Relaxed structures: LaPtNi3Pd

In LaPtNi3Pd, every La atom was replaced by Y or Ce. Each began in the structure of LaPtNi3Pd, and the atoms and the lattice relaxed within its symmetry.

LaPtNi3Pd (Imma), relaxed in PBEsol:
{"group": "Imma", "cell": {"a": 8.075, "b": 9.028, "c": 5.082}, "sites": [["La", "4d", 0.25, 0.25, 0.75], ["Ni", "4a", 0, 0, 0], ["Ni", "8g", 0.25, 0.0788, 0.25], ["Pd", "4b", 0, 0, 0.5], ["Pt", "4e", 0, 0.25, 0.2243]]}

YPtNi3Pd (Imma), relaxed in r2SCAN:
{"group": "Imma", "cell": {"a": 8.079, "b": 8.959, "c": 4.997}, "sites": [["Ni", "4a", 0, 0, 0], ["Ni", "8g", 0.25, 0.0786, 0.25], ["Pd", "4b", 0, 0, 0.5], ["Pt", "4e", 0, 0.25, 0.2167], ["Y", "4d", 0.25, 0.25, 0.75]]}
